Relaxed point defects in TiPIr (F-43m)

Each is one defect in a periodic cell, named by the atoms that it adds and removes. Nearby atoms may have rearranged, and its site needn't be the most stable one. Unless it was free, the lattice is the bulk crystal's, which may come from another functional.

Ti in place of one Ir atom (Ir15P16Ti17, charge +3), loosely relaxed in r2SCAN:
48
Lattice="-5.7701 5.7701 -5.7701 5.7701 5.7701 -5.7701 -5.7701 -5.7701 -5.7701" pbc="T T T"
Ti -3.044 6.029 -14.566
P -2.851 2.989 -14.364
Ti -5.758 2.943 -14.341
Ir -4.269 4.428 -12.961
Ir -7.208 1.512 -12.88
Ir -1.42 1.488 -12.935
Ir -1.428 7.276 -12.948
P -8.614 0.01 -11.516
Ti -5.74 0.043 -11.489
P 0.002 2.943 -11.521
P -5.74 2.951 -11.493
Ti -2.838 2.962 -11.502
P -2.837 5.807 -11.487
Ti 0.03 5.81 -11.487
P 0.067 8.633 -11.45
P -2.922 0.082 -11.445
Ti 0.381 0.393 -11.141
Ir -4.267 1.476 -10.056
Ir 1.461 7.284 -10.058
Ir -7.206 -1.351 -10.022
Ir -1.42 -1.405 -10.048
Ir -1.351 4.339 -10.017
Ti 0.266 2.739 -8.794
Ti -5.65 2.865 -8.667
Ti 2.845 5.898 -8.674
Ti -5.757 -2.81 -8.586
P -5.742 0.036 -8.577
Ti -2.838 0.029 -8.57
P 0.003 0.005 -8.589
P -2.798 2.939 -8.591
P 2.954 2.965 -8.564
Ti -2.823 5.8 -8.588
P 0.024 5.808 -8.582
P -2.853 -2.836 -8.543
Ir -1.349 1.516 -7.197
Ir -4.281 4.364 -7.167
Ir 1.499 4.358 -7.175
Ir -4.268 -1.427 -7.104
Ti 4.55 4.57 -6.963
P -2.836 0.043 -5.723
Ti 0.029 0.044 -5.725
Ti -2.822 2.942 -5.733
P 0.025 2.945 -5.719
Ti 2.84 2.853 -5.635
Ti -3.038 -3.026 -5.505
Ir -1.429 -1.416 -4.26
Ir 1.459 1.471 -4.247
P 0.067 0.079 -2.898

Ti in place of one Ir atom (Ir15P16Ti17, charge -1), loosely relaxed in r2SCAN:
48
Lattice="-5.7701 5.7701 -5.7701 5.7701 5.7701 -5.7701 -5.7701 -5.7701 -5.7701" pbc="T T T"
P -2.9 2.895 -14.425
P -5.805 5.607 -14.248
Ir -7.241 1.443 -12.975
Ir -1.442 7.215 -12.975
Ir -4.321 4.252 -12.913
Ti -5.792 0.016 -11.524
P -2.869 0.016 -11.53
P 0.02 2.835 -11.484
P -5.798 2.859 -11.508
Ti -2.845 2.872 -11.531
Ti -5.784 5.749 -11.511
P -2.901 5.775 -11.543
P -8.762 0.063 -11.448
Ir -4.316 1.428 -10.085
Ir -1.463 4.395 -10.106
Ir -1.426 10.103 -10.116
Ti 1.164 1.271 -9.936
P -5.773 0.002 -8.653
Ti -2.883 -0.005 -8.654
P 2.776 2.797 -8.719
Ti -5.795 2.866 -8.673
P -2.868 2.879 -8.665
Ti 0.014 3.053 -8.656
Ti -2.901 5.784 -8.659
P -2.896 -2.88 -8.644
Ti -8.634 -0.011 -8.645
P -0.018 5.818 -8.644
Ti -0.013 8.624 -8.638
Ir -4.334 4.287 -7.283
Ir -4.337 -1.441 -7.217
Ir -1.431 1.454 -7.218
Ir 1.438 4.391 -7.175
Ti -5.755 5.766 -5.941
Ti -5.776 0.013 -5.788
P -2.897 -0.006 -5.769
P -5.768 2.891 -5.775
Ti -2.881 2.897 -5.803
P 0.002 2.894 -5.771
Ti 2.89 2.914 -5.785
Ti -2.984 -2.947 -5.712
Ir -1.475 -1.456 -4.332
Ir -4.336 1.453 -4.341
Ir 1.432 1.452 -4.341
Ir -1.441 4.317 -4.335
Ti -2.9 -0.001 -2.901
P -0.02 -0.006 -2.929
Ti -0.007 2.901 -2.9
Ir -1.464 1.445 -1.515

Ti in place of one Ir atom (Ir15P16Ti17, charge -2, atomic moments summing to 0.9 μB), loosely relaxed in r2SCAN:
48
Lattice="-5.7701 5.7701 -5.7701 5.7701 5.7701 -5.7701 -5.7701 -5.7701 -5.7701" pbc="T T T"
Ti -5.793 2.883 -14.42
P -2.902 2.885 -14.407
Ti -2.938 5.771 -14.428
Ir -1.449 7.219 -12.951
Ir -4.359 4.291 -12.948
P -2.902 -0.001 -11.529
Ti 0.013 0.034 -11.499
P -5.805 2.881 -11.529
Ti -2.899 2.873 -11.533
P 0.016 2.86 -11.502
P -2.902 5.76 -11.532
Ti -0.023 5.765 -11.542
P -0.018 8.663 -11.53
Ti -10.015 1.431 -10.104
Ir -4.355 1.436 -10.097
Ir -1.471 4.33 -10.098
Ir 1.425 7.207 -10.096
Ti -5.793 -2.887 -8.65
Ti -2.897 0.001 -8.66
P 0.019 0.029 -8.67
Ti 0.015 2.839 -8.694
Ti -5.807 2.879 -8.653
P -2.899 2.878 -8.65
Ti -2.903 5.757 -8.66
P -2.901 -2.879 -8.642
P -5.806 0 -8.647
P 2.845 2.895 -8.63
P -0.015 5.755 -8.646
Ti 2.868 5.77 -8.646
Ir -4.358 -1.413 -7.245
Ir -1.469 1.434 -7.204
Ir -4.345 4.298 -7.234
Ir 1.427 4.34 -7.192
Ir -1.444 7.196 -7.244
Ir 4.297 7.21 -7.22
Ti -2.935 -2.894 -5.764
P -2.901 -0.003 -5.768
Ti -0.023 -0.01 -5.768
Ti -2.902 2.871 -5.775
P -0.015 2.88 -5.772
Ti 2.869 2.887 -5.76
P -2.912 5.745 -5.781
Ti -0.033 5.764 -5.769
Ir -1.447 -1.418 -4.315
Ir 1.425 1.437 -4.324
Ir -1.445 4.289 -4.337
Ir 4.299 4.314 -4.323
P -0.018 -0.004 -2.863

Ti in place of one P atom (Ir16P15Ti17, charge +3, atomic moments summing to 1.7 μB), relaxed in r2SCAN:
48
Lattice="-5.7701 5.7701 -5.7701 5.7701 5.7701 -5.7701 -5.7701 -5.7701 -5.7701" pbc="T T T"
Ir -4.31 7.225 -15.843
P -2.903 2.881 -14.411
Ti -2.901 5.678 -14.412
Ir -1.449 1.445 -12.971
Ir -4.355 4.314 -12.965
P -8.638 -0.002 -11.522
P -2.867 -0.01 -11.529
Ti -0.001 0.001 -11.522
P -5.779 2.836 -11.526
Ti -2.895 2.88 -11.535
P -0.014 2.899 -11.526
P -2.92 5.768 -11.532
Ti -0.035 5.776 -11.549
P -0.007 8.686 -11.525
Ir -1.448 -1.447 -10.083
Ir -4.311 1.418 -10.105
Ir -7.223 4.297 -10.07
Ir -1.459 4.333 -10.104
Ir 1.414 7.209 -10.101
P -5.777 -0.008 -8.681
Ti -2.895 5.765 -8.651
P -0.016 5.764 -8.665
Ti 2.872 5.856 -8.651
P -2.902 -2.893 -8.645
Ti -2.894 -0.014 -8.644
P -0.014 -0.006 -8.625
Ti -8.628 2.884 -8.649
Ti -5.638 2.878 -8.647
P -2.874 2.878 -8.64
Ti -0.081 2.874 -8.647
Ti -0.014 8.648 -8.647
Ir -4.354 -1.442 -7.212
Ir -1.459 1.419 -7.19
Ir -7.223 1.461 -7.233
Ir -4.309 4.332 -7.191
Ir 1.459 4.301 -7.226
Ir -1.447 7.198 -7.217
Ti -2.899 -2.891 -5.857
P -2.927 -0.013 -5.751
Ti -2.895 2.873 -5.756
P -0.016 2.858 -5.755
Ti 0.001 5.75 -5.773
Ti -0.033 -0.026 -5.746
Ti 2.87 2.87 -5.675
Ir 1.413 1.422 -4.317
Ir -1.447 4.311 -4.326
Ti -0.014 2.877 -2.877
P -0.008 -0.007 -2.833

Ti in place of one P atom (Ir16P15Ti17, charge -3, atomic moments summing to 1.7 μB), loosely relaxed in r2SCAN:
48
Lattice="-5.7701 5.7701 -5.7701 5.7701 5.7701 -5.7701 -5.7701 -5.7701 -5.7701" pbc="T T T"
P -2.886 2.886 -14.424
Ir -4.328 4.318 -12.993
Ti -5.729 5.808 -11.584
Ti -5.812 0.037 -11.508
P -5.767 2.903 -11.542
Ti -2.886 2.885 -11.549
P -0.005 2.869 -11.543
P -2.866 5.772 -11.539
P 0.001 8.639 -11.537
Ir -7.152 4.384 -10.161
Ir -4.314 1.443 -10.103
Ir -1.458 4.326 -10.103
Ir -1.444 10.093 -10.096
Ti -8.655 0.01 -8.661
Ti -2.887 -0.002 -8.662
P -0.006 -0.002 -8.673
Ti -5.773 2.883 -8.662
P -2.886 2.886 -8.654
Ti 0.002 2.886 -8.66
Ti -2.885 5.77 -8.661
Ti -0.001 8.654 -8.661
P -5.769 0 -8.64
P -0.002 5.773 -8.639
Ir -4.327 -1.447 -7.229
Ir -7.15 1.384 -7.16
Ir -1.457 1.442 -7.219
Ir -4.315 4.327 -7.219
Ir 1.377 4.386 -7.159
Ir -1.445 7.216 -7.229
Ti -2.886 -2.886 -5.766
P -2.867 0.003 -5.77
Ti -2.886 2.885 -5.776
P -0.002 2.903 -5.768
Ti 2.884 2.885 -5.787
P -2.905 5.77 -5.771
P 2.865 5.771 -5.77
Ti -5.73 -0.038 -5.738
Ir -4.389 -4.384 -4.39
Ir 1.442 1.446 -4.326
Ir -4.328 1.451 -4.33
Ir -1.445 4.318 -4.33
Ti -2.886 -2.884 -2.887
Ti -2.887 -0.011 -2.891
P 0.003 0.005 -2.903
Ti -0.001 2.885 -2.892
P 2.884 2.886 -2.887
Ir -1.444 1.45 -1.453
Ti -0.043 -0.039 -0.044

Ti in place of one P atom (Ir16P15Ti17, charge -2, atomic moments summing to 0.9 μB), loosely relaxed in r2SCAN:
48
Lattice="-5.7701 5.7701 -5.7701 5.7701 5.7701 -5.7701 -5.7701 -5.7701 -5.7701" pbc="T T T"
P -2.886 2.886 -14.424
Ir -4.329 4.32 -12.989
Ti -2.886 2.885 -11.553
Ti -5.738 5.795 -11.571
P -8.673 0.006 -11.535
Ti -5.804 0.025 -11.522
P -5.767 2.897 -11.545
P -2.868 5.778 -11.545
P 0.001 8.646 -11.536
Ir -4.309 1.432 -10.114
Ir 1.397 1.428 -10.116
Ir -7.169 4.341 -10.116
Ir -1.464 4.337 -10.113
Ti -8.655 -0.009 -8.661
Ti -2.887 -0.007 -8.661
P -0.006 -0.004 -8.666
Ti -5.718 2.885 -8.66
P -2.886 2.886 -8.654
Ti -0.054 2.884 -8.66
Ti -2.885 5.776 -8.661
Ti -0.001 8.654 -8.661
P -5.768 -0.003 -8.646
P -0.003 5.776 -8.646
Ir -4.329 -1.444 -7.226
Ir -7.168 1.427 -7.206
Ir -1.464 1.432 -7.209
Ir -4.308 4.338 -7.209
Ir 1.395 4.343 -7.205
Ir -1.443 7.213 -7.226
P -5.776 -2.894 -5.774
Ti -2.886 -2.886 -5.782
Ti -5.738 -0.026 -5.751
P -2.869 -0.003 -5.765
Ti -2.886 2.885 -5.771
P -0.002 2.897 -5.766
Ti 2.884 2.885 -5.771
Ti 5.736 5.745 -5.801
P 2.866 5.766 -5.776
Ir -4.329 1.449 -4.334
Ir 1.442 1.442 -4.328
Ir -1.443 4.319 -4.333
Ir 4.326 4.327 -4.328
Ti -2.887 -2.884 -2.888
Ti -2.887 0.008 -2.891
P 0.004 0.007 -2.896
Ti -0.001 2.885 -2.892
P 2.885 2.886 -2.886
Ir -1.443 1.448 -1.449

Ti in place of one P atom (Ir16P15Ti17, charge -4, atomic moments summing to 0.8 μB), loosely relaxed in r2SCAN:
48
Lattice="-5.7701 5.7701 -5.7701 5.7701 5.7701 -5.7701 -5.7701 -5.7701 -5.7701" pbc="T T T"
Ir -4.323 4.321 -12.996
Ti -2.887 2.885 -11.554
Ti -5.72 5.806 -11.583
P -8.683 0.004 -11.536
Ti -5.821 0.037 -11.51
P -5.77 2.908 -11.543
P -2.859 5.777 -11.544
P -0.001 8.635 -11.537
Ir 1.36 1.383 -10.159
Ir -7.132 4.388 -10.16
Ir -4.311 1.442 -10.105
Ir -1.461 4.327 -10.105
Ti -8.653 0.033 -8.661
Ti -2.888 -0.007 -8.661
P -0.005 -0.003 -8.677
Ti -5.766 2.883 -8.661
P -2.886 2.886 -8.655
Ti -0.005 2.887 -8.66
Ti -2.884 5.775 -8.661
Ti -0.002 8.653 -8.661
P 2.884 8.655 -8.654
P -5.771 -0.001 -8.635
P -0.001 5.774 -8.635
Ir -4.322 -1.451 -7.225
Ir -7.131 1.382 -7.16
Ir -1.461 1.44 -7.218
Ir -4.311 4.329 -7.218
Ir 1.359 4.388 -7.159
Ir -1.451 7.22 -7.226
P -5.774 -2.906 -5.773
P -2.859 -0.001 -5.766
Ti -2.885 2.884 -5.772
P 0.001 2.908 -5.768
Ti 2.884 2.885 -5.813
Ti 5.718 5.733 -5.812
P 2.857 5.766 -5.774
Ti -2.885 -2.886 -5.737
Ti -5.721 -0.038 -5.74
Ir -4.323 1.448 -4.328
Ir 1.446 1.448 -4.329
Ir -1.45 4.32 -4.327
Ir 4.322 4.321 -4.33
Ti -2.886 -2.884 -2.887
Ti -2.889 -0.033 -2.891
P 0.002 0.006 -2.907
Ti 0 2.885 -2.892
P 2.884 2.887 -2.889
Ir -1.448 1.448 -1.455

Ir in place of one Ti atom (Ir17P16Ti15, charge -1), loosely relaxed in r2SCAN:
48
Lattice="-5.7701 5.7701 -5.7701 5.7701 5.7701 -5.7701 -5.7701 -5.7701 -5.7701" pbc="T T T"
Ti -5.765 2.929 -14.416
P -2.853 2.913 -14.389
Ir -7.181 1.458 -12.967
Ir -4.306 4.343 -12.956
P -8.731 0.016 -11.521
Ti -5.748 0.011 -11.53
P -2.859 0.069 -11.469
P 0.017 2.816 -11.521
Ti -8.649 2.887 -11.521
P -5.758 2.911 -11.528
Ti -2.837 2.893 -11.537
P -2.866 5.779 -11.518
Ti -2.935 8.603 -11.466
P 0.065 8.67 -11.468
Ir -7.182 -1.426 -10.082
Ir -4.28 1.438 -10.105
Ir -1.426 4.356 -10.072
Ir 1.435 7.258 -10.101
Ir -10.031 1.501 -10.041
Ti -8.649 0.021 -8.654
P 0.017 0.017 -8.719
Ti -5.693 2.828 -8.712
P 2.843 2.843 -8.693
Ti 0.025 2.888 -8.653
Ti -5.764 -2.875 -8.612
P -2.854 -2.852 -8.627
P -5.758 0.009 -8.626
Ti -2.839 0.005 -8.648
P -2.861 2.92 -8.618
Ti -2.881 5.775 -8.608
P 0.011 5.785 -8.626
Ir -4.349 4.274 -7.27
Ir -4.307 -1.414 -7.198
Ir -7.194 1.497 -7.197
Ir -1.427 1.469 -7.186
Ir 1.501 4.343 -7.199
Ir 4.364 4.365 -7.174
Ti -5.76 0.016 -5.759
P -2.864 0.018 -5.758
Ti 0.01 0.012 -5.758
Ti -2.882 2.935 -5.768
P 0.011 2.909 -5.752
Ir -1.424 -1.424 -4.268
Ir 1.436 1.444 -4.287
Ir 4.272 4.272 -4.342
Ti -2.939 0.078 -2.94
P 0.07 0.074 -2.874
Ir -1.497 1.426 -1.501

Ir in place of one Ti atom (Ir17P16Ti15, charge -3), loosely relaxed in r2SCAN:
48
Lattice="-5.7701 5.7701 -5.7701 5.7701 5.7701 -5.7701 -5.7701 -5.7701 -5.7701" pbc="T T T"
Ti -5.789 2.907 -14.357
Ir -7.195 1.421 -12.948
Ir -4.322 4.332 -12.946
Ti -2.857 2.905 -11.55
Ti -2.814 8.723 -11.567
P -0.008 2.804 -11.536
Ti -8.675 2.863 -11.533
P -5.761 2.879 -11.52
P -2.879 5.795 -11.541
Ti -0.014 5.771 -11.534
Ir -4.294 1.427 -10.102
Ir -1.438 4.338 -10.114
Ir 1.424 7.254 -10.108
Ir -10.032 1.5 -10.037
Ir -1.516 -1.509 -9.793
Ti -5.744 -2.872 -8.66
P -8.666 -2.849 -8.673
Ti -8.674 -0.017 -8.676
P -5.761 -0.012 -8.66
P 0.025 0.026 -8.655
Ti -5.802 2.88 -8.687
P -2.851 2.875 -8.669
Ti -0.014 2.856 -8.68
P 2.862 2.864 -8.675
Ti -2.87 5.792 -8.663
P -0.009 5.784 -8.663
P -2.913 -2.911 -8.59
Ti -2.874 -0.019 -8.583
P -5.759 5.772 -8.624
Ir -4.226 4.272 -7.339
Ir 1.394 4.312 -7.254
Ir -4.351 -1.43 -7.169
Ir -7.223 1.395 -7.247
Ir -1.439 1.446 -7.178
Ir 4.87 4.876 -6.388
P -5.644 2.815 -5.942
P 2.805 5.899 -5.935
Ti 0.017 0.018 -5.76
Ti -2.864 2.916 -5.781
P 0.028 2.886 -5.773
P -2.958 5.764 -5.771
Ti 0.004 5.753 -5.773
P -2.894 0.013 -5.748
Ir -1.444 -1.439 -4.352
Ir 1.46 1.464 -4.341
Ir -1.422 4.331 -4.346
Ti -2.89 -0.021 -2.917
Ir -1.504 1.546 -1.564

Ir in place of one Ti atom (Ir17P16Ti15, charge -2, atomic moments summing to 0.9 μB), loosely relaxed in r2SCAN:
48
Lattice="-5.7701 5.7701 -5.7701 5.7701 5.7701 -5.7701 -5.7701 -5.7701 -5.7701" pbc="T T T"
Ir -7.269 4.258 -15.642
P -8.655 2.882 -14.369
Ti -5.736 2.883 -14.402
Ir -4.276 4.34 -12.979
Ti -8.68 2.855 -11.585
P -5.747 2.888 -11.577
P -8.724 0.004 -11.526
P -2.873 0.111 -11.458
P 0.003 2.825 -11.526
Ti -2.841 2.892 -11.544
P -2.867 5.782 -11.532
Ti -2.9 8.62 -11.415
Ir -7.22 4.319 -10.207
Ir -7.182 -1.425 -10.098
Ir -4.323 1.477 -10.091
Ir -1.427 4.352 -10.083
Ir -10.044 1.493 -10.049
Ti -8.639 0.026 -8.665
P 0.022 0.025 -8.688
Ti -5.795 2.914 -8.746
Ti 0.032 2.901 -8.656
P -8.616 -2.883 -8.634
Ti -5.769 -2.893 -8.641
P -5.769 0.038 -8.639
Ti -2.881 0.026 -8.633
P -2.891 2.931 -8.626
Ti -2.898 5.767 -8.628
P 0.041 5.77 -8.635
Ir -4.355 4.301 -7.261
Ir -4.362 -1.421 -7.211
Ir -7.205 1.531 -7.215
Ir -1.434 1.497 -7.21
Ir 1.549 4.336 -7.203
Ir -1.412 7.17 -7.207
Ir 4.501 4.533 -6.756
Ti -5.77 0.027 -5.771
P -2.885 0.023 -5.807
Ti 0.011 0.013 -5.817
Ti -2.886 2.935 -5.776
P 0.023 2.911 -5.763
Ti 0.041 5.768 -5.767
P -5.686 2.89 -5.696
Ir -4.296 1.445 -4.328
Ir 1.416 1.417 -4.314
Ti -2.85 -0.018 -2.974
P -2.913 -2.911 -2.948
P 0.014 0.018 -2.893
Ir -1.472 1.442 -1.502

Ir in place of one Ti atom (Ir17P16Ti15, charge -4, atomic moments summing to 0.8 μB), loosely relaxed in r2SCAN:
48
Lattice="-5.7701 5.7701 -5.7701 5.7701 5.7701 -5.7701 -5.7701 -5.7701 -5.7701" pbc="T T T"
Ir -7.289 4.243 -15.635
P -8.673 2.865 -14.38
Ti -5.767 2.89 -14.404
Ir -7.193 1.426 -12.962
Ir -4.334 4.338 -12.965
P -2.928 0.07 -11.596
Ti -2.842 8.691 -11.553
P -8.714 -0.002 -11.536
P -0.001 2.821 -11.533
Ti -8.669 2.867 -11.545
P -5.768 2.886 -11.531
Ti -2.882 2.907 -11.539
P -2.883 5.779 -11.537
Ti 0.002 5.768 -11.533
Ir -4.332 1.46 -10.079
Ir -1.433 4.34 -10.109
Ir -4.317 7.222 -10.113
Ir -10.025 1.505 -10.037
P -8.67 -2.844 -8.674
Ti -8.669 -0.01 -8.675
P -5.767 -0.003 -8.651
P 0.013 0.013 -8.693
P -2.849 2.873 -8.666
Ti -0.007 2.861 -8.68
P 2.866 2.869 -8.666
Ti -2.877 5.782 -8.658
P 0.001 5.775 -8.655
Ti -2.882 -0.005 -8.631
Ti -5.806 2.898 -8.649
P -5.769 5.754 -8.618
Ir -7.295 -4.153 -7.315
Ir -4.174 4.25 -7.313
Ir -4.342 -1.429 -7.19
Ir -7.223 1.396 -7.225
Ir -1.434 1.436 -7.198
Ir 1.398 4.309 -7.237
Ir 4.875 4.907 -6.545
P -2.886 0.004 -5.763
Ti 0.01 0.011 -5.769
P -5.716 2.866 -5.833
Ti -2.865 2.894 -5.772
P 0.015 2.884 -5.768
Ti 0.008 5.766 -5.771
Ir -1.447 -1.442 -4.366
Ir -4.317 1.444 -4.324
Ir -1.42 4.339 -4.345
Ti -2.867 -0.017 -2.88
Ti 0.021 2.89 -2.889

Ir in place of one P atom (Ir17P15Ti16, charge +2, atomic moments summing to 1.9 μB), relaxed in r2SCAN:
48
Lattice="-5.7701 5.7701 -5.7701 5.7701 5.7701 -5.7701 -5.7701 -5.7701 -5.7701" pbc="T T T"
Ir -4.324 4.325 -12.999
P -5.758 2.888 -11.552
Ti -2.888 2.885 -11.551
P -0.014 2.884 -11.55
P -2.886 0.007 -11.534
P -2.886 5.766 -11.535
Ti 0 5.76 -11.536
Ti -2.884 8.653 -11.482
Ir -4.316 1.44 -10.105
Ir 1.417 1.434 -10.11
Ir -7.189 4.342 -10.116
Ir -1.462 4.328 -10.102
Ir 1.443 7.213 -10.093
Ir -1.446 10.091 -10.101
P -8.656 -2.883 -8.656
P -2.886 -2.884 -8.655
Ti -8.656 -0.059 -8.659
P -5.76 -0.01 -8.655
Ti -2.888 -0.006 -8.66
P -0.013 -0.008 -8.66
Ir -8.652 2.882 -8.663
Ti -5.693 2.886 -8.66
P -2.889 2.887 -8.655
Ti -0.085 2.883 -8.661
Ti -2.888 5.777 -8.66
P -0.011 5.781 -8.654
Ti -0.001 8.656 -8.66
Ir -4.324 -1.453 -7.221
Ir -7.189 1.43 -7.205
Ir -1.464 1.443 -7.218
Ir -4.312 4.328 -7.218
Ir 1.427 4.328 -7.217
Ir -1.446 7.22 -7.22
Ti -2.885 -2.885 -5.832
P -2.887 0.008 -5.776
Ti 0.001 0.01 -5.787
P -5.762 2.882 -5.761
Ti -2.888 2.885 -5.768
P -0.01 2.89 -5.762
Ti -5.774 5.762 -5.784
P -2.884 5.763 -5.778
Ti 0.001 5.773 -5.773
Ir 1.443 1.451 -4.333
Ir -1.445 4.326 -4.326
P 0.01 0.012 -2.891
Ti -2.883 0.062 -2.891
Ti -0.001 2.885 -2.89
Ir -1.447 1.446 -1.456

Ir in place of one P atom (Ir17P15Ti16, charge -4), loosely relaxed in r2SCAN:
48
Lattice="-5.7701 5.7701 -5.7701 5.7701 5.7701 -5.7701 -5.7701 -5.7701 -5.7701" pbc="T T T"
P -2.894 2.878 -14.412
P -5.808 5.731 -14.438
Ir -7.256 1.471 -12.956
Ir -4.313 4.318 -12.999
Ti -2.88 8.656 -11.708
P -8.708 -0.011 -11.524
P -2.938 -0.003 -11.529
Ti -5.859 0.069 -11.458
P -0.013 2.837 -11.527
P -5.769 2.916 -11.528
Ti -2.895 2.877 -11.535
Ti 0.068 5.686 -11.458
P -2.852 5.765 -11.532
P -0.002 8.609 -11.524
Ti -8.648 2.872 -11.365
Ir 1.27 1.281 -10.189
Ir -7.052 4.474 -10.19
Ir -7.244 -1.456 -10.069
Ir -4.329 1.458 -10.069
Ir -1.462 4.299 -10.075
Ir 1.459 7.204 -10.065
Ir -1.488 10.049 -10.116
Ti -8.649 0.079 -8.656
Ti 0.059 2.883 -8.651
Ti -2.894 5.772 -8.65
P -2.895 -2.892 -8.644
P -5.749 -0.039 -8.625
Ti -2.895 -0.02 -8.648
Ti -5.846 2.874 -8.647
P -2.893 2.879 -8.642
Ir 2.845 2.869 -8.644
Ti 2.881 5.675 -8.639
P -0.034 5.795 -8.623
Ti -0.017 8.646 -8.649
Ir -4.301 -1.49 -7.182
Ir -1.462 1.454 -7.222
Ir -4.327 4.295 -7.224
Ir 4.296 7.207 -7.227
Ir -7.049 1.282 -7.103
Ir 1.27 4.477 -7.102
P -2.853 -0.004 -5.752
Ti 0.068 0.07 -5.838
Ti -2.893 2.875 -5.763
P -0.008 2.919 -5.759
Ti 5.681 5.684 -5.835
Ir 1.47 1.474 -4.351
P 0.022 0.028 -2.892
Ti 0.002 2.876 -2.879

Ir in place of one P atom (Ir17P15Ti16, charge -5, atomic moments summing to 0.8 μB), loosely relaxed in r2SCAN:
48
Lattice="-5.7701 5.7701 -5.7701 5.7701 5.7701 -5.7701 -5.7701 -5.7701 -5.7701" pbc="T T T"
P -2.894 2.879 -14.413
Ir -7.25 1.46 -12.972
Ir -4.307 4.325 -13.009
Ti -2.873 8.659 -11.684
P -2.941 -0.002 -11.522
Ti -5.87 0.074 -11.451
P -0.016 2.842 -11.535
P -5.763 2.914 -11.539
Ti -2.897 2.877 -11.533
P -2.851 5.763 -11.526
P 0.005 8.612 -11.512
Ti -8.638 2.866 -11.388
Ti 0.077 5.677 -11.446
Ir 1.268 1.29 -10.226
Ir -7.049 4.472 -10.233
Ir -7.246 -1.451 -10.065
Ir -4.34 1.458 -10.064
Ir -1.461 4.298 -10.069
Ir 1.465 7.196 -10.058
P -0.02 -0.021 -8.681
Ti -8.639 0.124 -8.659
Ir 2.843 2.872 -8.653
P -2.894 -2.891 -8.643
P -5.762 -0.024 -8.608
Ti -2.896 -0.012 -8.648
Ti -5.899 2.875 -8.647
P -2.9 2.879 -8.642
Ti 0.08 2.879 -8.647
Ti 2.895 5.629 -8.635
Ti -2.896 5.763 -8.649
P -0.015 5.776 -8.608
Ti -0.009 8.645 -8.648
Ir -4.305 -1.483 -7.195
Ir -1.462 1.454 -7.229
Ir -4.339 4.294 -7.231
Ir 4.291 7.203 -7.233
Ir -7.05 1.285 -7.061
Ir 1.272 4.466 -7.067
Ti 0.079 0.08 -5.85
P -2.851 -0.003 -5.757
Ti -2.896 2.875 -5.764
Ti 5.67 5.681 -5.844
P -2.941 5.759 -5.759
P -0.011 2.915 -5.75
Ir 1.469 1.469 -4.336
Ir 4.289 4.289 -4.33
P 0.009 0.013 -2.908
Ti -0.002 2.876 -2.879

P in place of one Ir atom (Ir15P17Ti16, charge -2, atomic moments summing to 1.6 μB), loosely relaxed in r2SCAN:
48
Lattice="-5.7701 5.7701 -5.7701 5.7701 5.7701 -5.7701 -5.7701 -5.7701 -5.7701" pbc="T T T"
P -8.638 2.887 -14.342
P -5.911 5.528 -14.168
Ir -4.305 4.315 -12.97
Ti -2.84 2.896 -11.553
P -2.872 5.777 -11.583
Ti -5.741 0.029 -11.526
P -2.834 0.013 -11.523
P -5.806 2.88 -11.529
Ti -5.757 5.763 -11.494
Ti -2.861 8.658 -11.547
Ti -9.143 2.351 -11.01
Ir -7.199 -1.418 -10.091
Ir -4.278 1.446 -10.102
Ir -7.182 4.332 -10.079
Ir -1.424 4.375 -10.113
Ir -4.304 7.226 -10.109
Ir -1.434 10.05 -10.107
P 0.654 1.135 -9.819
Ti -8.774 0.199 -8.864
P -8.641 -2.834 -8.655
P -5.759 0.012 -8.66
Ti -5.742 2.868 -8.684
P -2.829 2.872 -8.662
Ti 0.031 2.997 -8.656
P -5.747 5.763 -8.69
Ti -2.858 5.788 -8.676
Ti -2.859 -0.007 -8.65
P -8.564 2.974 -8.618
P 0.027 5.805 -8.646
Ti 0.013 8.613 -8.65
Ir -4.328 -1.401 -7.255
Ir -4.285 4.287 -7.274
Ir -7.203 1.434 -7.244
Ir -1.43 1.449 -7.169
Ir 1.483 4.387 -7.179
Ir -1.404 7.194 -7.223
P -5.748 -2.758 -5.885
Ti -5.759 5.747 -5.903
P -2.784 5.736 -5.857
P -2.871 -0.075 -5.766
Ti -5.749 0.031 -5.799
P -5.754 2.888 -5.785
Ti -2.859 2.888 -5.775
P 0.021 2.904 -5.771
Ir -4.305 1.453 -4.344
Ti -2.862 0.021 -2.904
Ti 0.023 2.913 -2.915
Ir -1.425 1.459 -1.495

P in place of one Ir atom (Ir15P17Ti16, charge -4), loosely relaxed in r2SCAN:
48
Lattice="-5.7701 5.7701 -5.7701 5.7701 5.7701 -5.7701 -5.7701 -5.7701 -5.7701" pbc="T T T"
P -5.954 5.498 -14.126
Ir -4.322 4.29 -12.94
Ti -2.826 2.894 -11.551
P -2.879 5.779 -11.585
Ti -5.757 0.034 -11.533
P -2.815 0.021 -11.526
P -5.828 2.873 -11.521
Ti -5.763 5.767 -11.49
Ti -9.225 2.263 -10.917
Ir -4.283 1.451 -10.108
Ir -7.182 4.353 -10.066
Ir -1.435 4.392 -10.122
Ir -1.441 10.061 -10.103
P 0.76 1.008 -9.704
Ti -8.696 0.16 -8.825
Ti 0.123 2.987 -8.765
P -8.652 -2.828 -8.657
P -5.766 0.019 -8.668
Ti -2.869 0.009 -8.664
Ti -5.759 2.872 -8.689
P -2.811 2.872 -8.67
P -5.759 5.766 -8.689
Ti -2.864 5.79 -8.685
Ti 0.008 8.616 -8.653
P -2.879 -2.879 -8.577
P 0.016 5.802 -8.649
Ir -4.351 -1.371 -7.284
Ir -4.295 4.281 -7.297
Ir -1.442 1.443 -7.17
Ir -7.187 1.45 -7.216
Ir 1.472 4.403 -7.177
Ir -1.401 7.185 -7.248
P -5.71 -2.791 -5.858
P -2.822 5.76 -5.854
Ti -5.655 5.862 -5.905
P -2.884 -0.072 -5.765
Ti -5.746 0.032 -5.8
P -5.759 2.925 -5.785
Ti -2.864 2.897 -5.793
P 0.014 2.905 -5.802
Ti 2.908 2.908 -5.783
Ir -4.312 1.466 -4.347
Ir 1.461 1.461 -4.349
Ir -1.416 4.329 -4.337
P -2.831 -2.808 -2.871
Ti -2.87 0.026 -2.907
Ti 0.023 2.916 -2.918
Ir -1.441 1.466 -1.516
